Relaxed crystal structures

Sc5VRu6 (Cmmm), relaxed in r2SCAN:
{"group": "Cmmm", "cell": {"a": 4.462, "b": 13.374, "c": 6.323}, "sites": [["Sc", "2a", 0, 0, 0], ["Sc", "4i", 0, 0.3336, 0], ["Sc", "4j", 0, 0.3336, 0.5], ["V", "2d", 0, 0, 0.5], ["Ru", "4l", 0, 0.5, 0.2652], ["Ru", "8n", 0, 0.1597, 0.2579]]}

MgV2Ru3 (P-3m1), relaxed in r2SCAN:
{"group": "P-3m1", "cell": {"a": 4.235, "c": 5.251}, "sites": [["Mg", "1a", 0, 0, 0], ["V", "2d", "1/3", "2/3", 0.3238], ["Ru", "1b", 0, 0, 0.5], ["Ru", "2d", "1/3", "2/3", 0.8201]]}

V4Ru5Zn (P4/mmm), relaxed in r2SCAN:
{"group": "P4/mmm", "cell": {"a": 2.99, "c": 14.962}, "sites": [["V", "2g", 0, 0, 0.1009], ["V", "2g", 0, 0, 0.3059], ["Ru", "1c", 0.5, 0.5, 0], ["Ru", "2h", 0.5, 0.5, 0.1977], ["Ru", "2h", 0.5, 0.5, 0.3935], ["Zn", "1b", 0, 0, 0.5]]}

V4Ru5Zn (R-3m), relaxed in r2SCAN:
{"group": "R-3m", "cell": {"a": 4.216, "c": 25.903}, "sites": [["Zn", "3a", 0, 0, 0], ["V", "6c", 0, 0, 0.1995], ["V", "6c", 0, 0, 0.3971], ["Ru", "6c", 0, 0, 0.1021], ["Ru", "6c", 0, 0, 0.298], ["Ru", "3b", 0, 0, 0.5]]}

V2RuGe (Ama2), relaxed in r2SCAN:
{"group": "Ama2", "cell": {"a": 4.673, "b": 6.759, "c": 6.72}, "sites": [["V", "4a", 0, 0, 0], ["V", "4b", 0.25, 0.1169, 0.3761], ["Ru", "4b", 0.25, 0.3686, 0.1237], ["Ge", "4b", 0.25, 0.251, 0.7464]]}

V2RuGe (F-43m), relaxed in r2SCAN:
{"group": "F-43m", "cell": {"a": 6.012}, "sites": [["Ge", "4a", 0, 0, 0], ["V", "4b", 0.5, 0.5, 0.5], ["V", "4c", 0.25, 0.25, 0.25], ["Ru", "4d", 0.75, 0.75, 0.75]]}
